Relaxed crystal structures

Ag2SiTe3 (Imm2), relaxed in r2SCAN+rVV10:
{"group": "Imm2", "cell": {"a": 4.319, "b": 13.006, "c": 6.395}, "sites": [["Ag", "4d", 0, 0.3394, 0], ["Si", "2a", 0, 0, 0.0282], ["Te", "2b", 0, 0.5, 0.2847], ["Te", "4d", 0, 0.1612, 0.2362]]}

Zn3SiSb2Te2 (P-4m2), relaxed in r2SCAN+rVV10:
{"group": "P-4m2", "cell": {"a": 4.265, "c": 12.15}, "sites": [["Si", "1a", 0, 0, 0], ["Sb", "2g", 0, 0.5, 0.1257], ["Zn", "2f", 0.5, 0.5, 0.2462], ["Te", "2g", 0, 0.5, 0.6264], ["Zn", "1d", 0, 0, 0.5]]}

Zn3SiSb2Te2 (P-4m2), relaxed in r2SCANh:
{"group": "P-4m2", "cell": {"a": 4.282, "c": 12.182}, "sites": [["Si", "1a", 0, 0, 0], ["Sb", "2g", 0, 0.5, 0.1248], ["Zn", "2f", 0.5, 0.5, 0.2457], ["Te", "2g", 0, 0.5, 0.6267], ["Zn", "1d", 0, 0, 0.5]]}
